Relaxed structures: I4/mcm Ir3Si(001) on R-3m Bi2GeTe4(0001)

3 cells of Ir3Si(001) on 5 of Bi2GeTe4(0001), with [110] along [10-10]; the film is strained by +1.5% and −2.3% in the plane and +0.4% along its normal. The learned potential PET-MAD placed the film on the substrate, for up to three pairs of terminations. DFT then relaxed up to 6 Å on each side of the interface, with the rest of the substrate held and the rest of the film rigid, and the same atoms of each slab alone.

The interface (20 Bi, 10 Ge, 54 Ir, 18 Si and 40 Te atoms), relaxed in r2SCAN+rVV10:
142
Lattice="0 7.5043 0 -10.8315 -3.7521 0 0 0 51.2" pbc="T T F"
Te -8.662 -2.5 6.899
Te -10.829 1.252 6.899
Te -6.496 1.252 6.899
Te -2.163 1.252 6.899
Te -4.33 5.005 6.899
Bi -10.826 -3.751 8.642
Bi -8.66 0.001 8.642
Bi -4.327 0.001 8.642
Bi -6.493 3.754 8.642
Bi -2.161 3.754 8.642
Te -10.829 -1.249 10.749
Te -6.497 -1.249 10.749
Te -8.663 2.503 10.749
Te -4.331 2.503 10.749
Te -2.164 6.255 10.749
Ge -8.665 -2.501 12.386
Ge -6.499 1.251 12.386
Ge -2.166 1.251 12.386
Ge -4.333 5.003 12.386
Ge 0 5.003 12.386
Te -8.665 0 14.033
Te -4.333 0 14.033
Te 0 0 14.033
Te -6.499 3.752 14.033
Te -2.166 3.752 14.033
Bi -6.499 -1.251 16.126
Bi -8.665 2.501 16.126
Bi -4.333 2.501 16.126
Bi 0 2.501 16.126
Bi -2.166 6.254 16.126
Te -8.665 -2.501 17.872
Te -6.499 1.251 17.872
Te -2.166 1.251 17.872
Te -4.333 5.003 17.872
Te 0 5.003 17.872
Te -8.665 0 20.993
Te -4.333 0 20.993
Te 0 0 20.993
Te -6.499 3.752 20.993
Te -2.166 3.752 20.993
Bi -6.499 -1.251 22.739
Bi -8.665 2.501 22.739
Bi -4.333 2.501 22.739
Bi 0 2.501 22.739
Bi -2.166 6.254 22.739
Te -8.665 -2.501 24.832
Te -6.499 1.251 24.832
Te -2.166 1.251 24.832
Te -4.333 5.003 24.832
Te 0 5.003 24.832
Ge -8.665 0 26.479
Ge -4.333 0 26.479
Ge 0 0 26.479
Ge -6.499 3.752 26.479
Ge -2.166 3.752 26.479
Te -8.567 2.456 28.014
Te -4.3 2.517 28.099
Te -0.029 2.582 28.103
Te -2.193 6.213 28.125
Te -6.549 -1.274 28.185
Bi -8.69 -2.5 29.798
Bi -2.192 1.291 29.794
Bi -10.68 1.529 30.144
Bi -6.148 1.253 31.578
Te -8.663 -0.122 31.785
Te -1.022 3.242 32.06
Bi -3.923 3.98 32.257
Te -3.581 -0.07 32.508
Te -7.288 3.943 32.527
Te -0.025 7.407 32.502
Ir -5.53 0.585 34.232
Ir -9.088 -0.387 34.372
Ir -3.221 1.948 34.354
Ir -7.77 1.971 34.424
Ir -0.533 1.97 34.417
Ir -1.89 4.309 34.352
Ir -9.094 4.352 34.409
Ir -6.821 -1.749 34.46
Ir -1.85 -0.451 34.462
Ir -10.424 1.923 34.485
Ir -5.485 3.329 34.457
Ir -4.166 5.695 34.466
Ir -3.675 0.125 36.346
Si -5.466 1.861 36.348
Si -9.089 -1.782 36.373
Si -5.494 -1.785 36.43
Ir -7.261 0.112 36.352
Ir -0.063 0.13 36.383
Si -9.056 1.98 36.413
Si -1.9 1.967 36.378
Ir -3.651 3.827 36.369
Ir -0.031 3.822 36.371
Ir -7.311 3.872 36.383
Si -1.851 5.626 36.377
Ir -10.421 -1.778 38.386
Ir -7.742 -1.766 38.37
Ir -5.47 -0.38 38.364
Ir -9.074 0.589 38.367
Ir -1.865 0.591 38.362
Ir -6.805 1.984 38.361
Ir -4.133 1.982 38.373
Ir -9.086 3.364 38.374
Ir -1.851 3.356 38.358
Ir -5.467 4.334 38.36
Ir -3.197 5.731 38.364
Ir -0.523 5.728 38.365
Si -5.467 -1.782 40.339
Si -9.077 1.97 40.339
Si -1.856 1.97 40.339
Si -9.079 -1.782 40.382
Ir -7.274 0.099 40.365
Ir -3.663 0.099 40.363
Ir -0.053 0.099 40.365
Si -5.469 1.97 40.382
Ir -7.274 3.851 40.363
Ir -3.663 3.851 40.365
Ir -0.053 3.851 40.363
Si -1.858 5.722 40.382
Ir -6.821 -1.778 42.334
Ir -9.08 -0.37 42.349
Ir -1.859 -0.369 42.349
Ir -10.432 1.975 42.334
Ir -7.723 1.972 42.333
Ir -3.211 1.975 42.334
Ir -0.502 1.972 42.333
Ir -5.47 3.383 42.349
Ir -4.112 5.724 42.333
Ir -5.468 0.561 42.353
Ir -9.079 4.313 42.353
Ir -1.858 4.313 42.353
Ir -7.276 0.097 44.33
Ir -3.661 0.095 44.33
Ir -0.055 0.097 44.33
Ir -7.271 3.848 44.33
Ir -3.665 3.849 44.33
Ir -0.051 3.848 44.33
Si -9.079 -1.782 44.355
Si -5.467 -1.776 44.376
Si -9.077 1.976 44.376
Si -5.468 1.97 44.355
Si -1.856 1.976 44.376
Si -1.858 5.722 44.355

The strained slab of I4/mcm Ir3Si(001) alone (54 Ir and 18 Si atoms), relaxed in r2SCAN+rVV10:
72
Lattice="0 7.5043 0 -10.8315 -3.7521 0 0 0 23.04" pbc="T T F"
Ir -5.42 0.495 6.549
Ir -9.03 4.247 6.549
Ir -1.81 4.247 6.549
Ir -6.725 -1.903 6.564
Ir -9.022 -0.533 6.553
Ir -1.801 -0.533 6.553
Ir -10.335 1.849 6.564
Ir -3.115 1.849 6.564
Ir -7.717 1.865 6.563
Ir -0.496 1.865 6.563
Ir -5.412 3.219 6.553
Ir -4.106 5.617 6.563
Si -9.026 -1.897 8.474
Ir -7.22 -0.014 8.488
Ir -3.612 -0.015 8.497
Si -9.025 1.863 8.514
Si -5.415 1.855 8.474
Si -1.804 1.863 8.514
Ir -7.222 3.737 8.497
Ir -3.61 3.738 8.488
Ir -0.001 3.737 8.497
Si -5.415 5.615 8.514
Si -1.805 5.608 8.474
Ir 0.001 7.49 8.488
Ir -10.366 -1.893 10.475
Ir -7.687 -1.887 10.475
Ir -5.415 -0.505 10.478
Ir -9.027 0.476 10.475
Ir -1.806 0.476 10.475
Ir -6.755 1.859 10.475
Ir -4.076 1.866 10.475
Ir -9.026 3.247 10.478
Ir -1.805 3.247 10.478
Ir -5.417 4.228 10.475
Ir -3.144 5.611 10.475
Ir -0.466 5.618 10.475
Si -9.026 -1.894 12.496
Ir -7.221 -0.013 12.479
Ir -3.611 -0.013 12.478
Si -9.024 1.858 12.453
Si -5.416 1.858 12.496
Si -1.804 1.858 12.453
Ir -7.221 3.739 12.478
Ir -3.611 3.739 12.479
Ir 0 3.739 12.478
Si -5.414 5.61 12.453
Si -1.805 5.61 12.496
Ir 0 7.491 12.479
Ir -6.768 -1.889 14.448
Ir -10.379 1.863 14.448
Ir -7.67 1.86 14.448
Ir -3.158 1.863 14.448
Ir -0.449 1.86 14.448
Ir -4.06 5.612 14.448
Ir -9.027 -0.482 14.463
Ir -1.806 -0.481 14.463
Ir -5.415 0.449 14.467
Ir -5.417 3.271 14.463
Ir -9.026 4.201 14.467
Ir -1.805 4.201 14.467
Ir -10.829 -0.017 16.444
Ir -7.223 -0.015 16.445
Ir -3.608 -0.017 16.444
Ir -7.219 3.736 16.444
Ir -3.612 3.737 16.445
Ir -0.002 7.489 16.445
Si -9.026 -1.894 16.47
Si -9.024 1.864 16.49
Si -5.416 1.858 16.47
Si -1.803 1.864 16.49
Si -5.414 5.616 16.49
Si -1.805 5.61 16.47

The interface (20 Bi, 10 Ge, 54 Ir, 18 Si and 40 Te atoms), relaxed in r2SCAN+rVV10:
142
Lattice="0 7.5043 0 -10.8315 -3.7521 0 0 0 51.2" pbc="T T F"
Te -8.662 -2.5 6.785
Te -10.829 1.252 6.785
Te -6.496 1.252 6.785
Te -2.163 1.252 6.785
Te -4.33 5.005 6.785
Bi -10.826 -3.751 8.528
Bi -8.66 0.001 8.528
Bi -4.327 0.001 8.528
Bi -6.493 3.754 8.528
Bi -2.161 3.754 8.528
Te -10.829 -1.249 10.636
Te -6.497 -1.249 10.636
Te -8.663 2.503 10.636
Te -4.331 2.503 10.636
Te -2.164 6.255 10.636
Ge -8.665 -2.501 12.272
Ge -6.499 1.251 12.272
Ge -2.166 1.251 12.272
Ge -4.333 5.003 12.272
Ge 0 5.003 12.272
Te -8.665 0 13.919
Te -4.333 0 13.919
Te 0 0 13.919
Te -6.499 3.752 13.919
Te -2.166 3.752 13.919
Bi -6.499 -1.251 16.012
Bi -8.665 2.501 16.012
Bi -4.333 2.501 16.012
Bi 0 2.501 16.012
Bi -2.166 6.254 16.012
Te -8.665 -2.501 17.758
Te -6.499 1.251 17.758
Te -2.166 1.251 17.758
Te -4.333 5.003 17.758
Te 0 5.003 17.758
Te -8.665 0 20.879
Te -4.333 0 20.879
Te 0 0 20.879
Te -6.499 3.752 20.879
Te -2.166 3.752 20.879
Bi -6.499 -1.251 22.625
Bi -8.665 2.501 22.625
Bi -4.333 2.501 22.625
Bi 0 2.501 22.625
Bi -2.166 6.254 22.625
Te -8.665 -2.501 24.718
Te -6.499 1.251 24.718
Te -2.166 1.251 24.718
Te -4.333 5.003 24.718
Te 0 5.003 24.718
Ge -8.665 0 26.365
Ge -4.333 0 26.365
Ge 0 0 26.365
Ge -6.499 3.752 26.365
Ge -2.166 3.752 26.365
Te -8.656 2.522 27.925
Te -4.342 2.518 27.918
Te -10.784 -1.275 28.047
Te -2.219 6.23 28.05
Te -6.502 -1.228 28.052
Bi -8.326 -2.617 30.142
Bi -10.827 1.262 30.051
Bi -2.179 1.256 30.055
Bi -6.492 1.654 30.106
Bi -4.691 4.861 30.135
Te -4.458 0.046 31.744
Te -8.545 0.064 31.749
Te -0.088 0.086 31.777
Te -2.087 3.84 31.771
Te -6.516 4.183 32.957
Ir -0.569 0.224 34.333
Ir -1.625 3.982 34.33
Ir -8.507 0.141 34.366
Ir -4.512 0.138 34.36
Si -10.425 1.666 34.497
Si -2.598 1.672 34.497
Si -6.51 -1.27 34.561
Si -6.509 1.659 34.594
Ir -4.546 3.249 34.583
Ir -8.475 3.252 34.586
Si -9.622 -2.065 34.677
Si -3.405 5.44 34.675
Ir -7.834 -2.094 36.466
Ir -10.126 -0.646 36.533
Ir -2.893 -0.644 36.531
Ir -6.51 3.064 36.529
Ir -5.191 5.417 36.475
Ir -6.512 0.301 36.57
Ir -1.51 1.7 36.569
Ir -0.683 5.449 36.569
Ir -10.1 -3.485 36.703
Ir -8.812 1.655 36.707
Ir -4.212 1.654 36.705
Ir -2.928 4.021 36.698
Ir -8.301 -0.28 38.544
Ir -4.719 -0.273 38.544
Si -6.512 -2.096 38.583
Si -10.115 -2.003 38.582
Ir -1.114 -0.235 38.572
Si -10.19 1.663 38.626
Si -6.512 1.735 38.566
Si -2.834 1.663 38.625
Ir -8.28 3.542 38.585
Ir -4.742 3.542 38.584
Ir -1.077 3.521 38.569
Si -2.911 5.501 38.58
Ir -8.769 -2.106 40.584
Ir -6.514 -0.696 40.581
Ir -10.123 0.234 40.574
Ir -2.902 0.234 40.574
Ir -7.864 1.647 40.585
Ir -5.159 1.646 40.584
Ir -0.643 1.647 40.585
Ir -10.124 3.056 40.581
Ir -2.903 3.056 40.581
Ir -6.512 3.986 40.574
Ir -4.253 5.399 40.585
Ir -1.548 5.398 40.584
Si -6.5 -2.112 42.504
Si -10.111 1.64 42.504
Si -2.89 1.64 42.504
Si -10.117 -2.098 42.578
Ir -8.32 -0.226 42.551
Ir -4.706 -0.231 42.551
Ir -1.099 -0.226 42.551
Si -6.507 1.655 42.578
Ir -8.316 3.522 42.551
Ir -4.71 3.526 42.551
Ir -1.095 3.522 42.551
Si -2.896 5.407 42.578
Ir -7.827 -2.102 44.446
Ir -4.216 1.65 44.446
Ir -0.606 5.402 44.446
Ir -10.124 -3.464 44.502
Ir -10.123 -0.738 44.505
Ir -2.902 -0.738 44.505
Ir -6.513 0.288 44.502
Ir -8.807 1.651 44.46
Ir -1.586 1.65 44.46
Ir -6.512 3.014 44.505
Ir -2.903 4.04 44.502
Ir -5.197 5.403 44.46

The strained slab of I4/mcm Ir3Si(001) alone (54 Ir and 18 Si atoms), relaxed in r2SCAN+rVV10:
72
Lattice="0 7.5043 0 -10.8315 -3.7521 0 0 0 24" pbc="T T F"
Si -6.516 -1.309 7.028
Si -10.396 1.553 6.993
Si -2.636 1.55 6.994
Si -6.517 1.739 7.04
Ir -8.478 0.047 7.083
Ir -4.551 0.037 7.082
Ir -0.757 -0.02 7.105
Ir -8.619 3.14 7.097
Ir -4.41 3.138 7.094
Ir -1.441 3.732 7.107
Si -9.8 -2.174 7.164
Si -3.233 5.331 7.161
Ir -7.848 -2.109 8.908
Ir -5.18 5.4 8.903
Ir -6.512 3.07 8.988
Ir -10.159 -0.681 9.057
Ir -2.862 -0.679 9.055
Ir -6.517 0.287 9.065
Ir -1.546 1.684 9.139
Ir -0.653 5.426 9.139
Ir -2.945 4.013 9.249
Ir -10.086 -3.495 9.251
Ir -8.797 1.646 9.284
Ir -4.231 1.64 9.28
Si -6.511 -2.084 11.051
Si -10.107 -1.987 11.113
Ir -8.286 -0.273 11.078
Ir -4.745 -0.271 11.079
Ir -1.115 -0.223 11.11
Si -6.513 1.745 11.064
Ir -1.082 3.528 11.113
Ir -8.253 3.575 11.103
Ir -4.775 3.574 11.101
Si -2.924 5.519 11.112
Si -10.19 1.669 11.178
Si -2.842 1.67 11.177
Ir -8.772 -2.095 13.115
Ir -6.516 -0.686 13.113
Ir -10.125 0.244 13.106
Ir -2.904 0.244 13.106
Ir -7.866 1.658 13.117
Ir -5.161 1.657 13.115
Ir -0.645 1.658 13.117
Ir -10.127 3.067 13.113
Ir -2.906 3.067 13.113
Ir -6.515 3.996 13.106
Ir -4.256 5.41 13.117
Ir -1.551 5.409 13.115
Si -6.503 -2.102 15.036
Si -10.113 1.65 15.036
Si -2.892 1.65 15.036
Si -10.12 -2.087 15.11
Ir -8.323 -0.216 15.083
Ir -4.708 -0.22 15.083
Ir -1.102 -0.216 15.083
Si -6.509 1.665 15.11
Ir -8.319 3.532 15.083
Ir -4.713 3.536 15.083
Ir -1.098 3.532 15.083
Si -2.899 5.417 15.11
Ir -10.126 -3.454 17.034
Ir -7.83 -2.092 16.978
Ir -10.125 -0.728 17.037
Ir -2.904 -0.728 17.037
Ir -6.516 0.298 17.034
Ir -8.81 1.661 16.992
Ir -4.219 1.66 16.978
Ir -1.589 1.661 16.992
Ir -6.515 3.024 17.037
Ir -2.905 4.05 17.034
Ir -5.199 5.413 16.992
Ir -0.609 5.412 16.978
